Relaxed crystal structures

Pt3Pb (Pm-3m), relaxed in r2SCANh:
{"group": "Pm-3m", "cell": {"a": 4.08}, "sites": [["Pb", "1a", 0, 0, 0], ["Pt", "3c", 0, 0.5, 0.5]]}
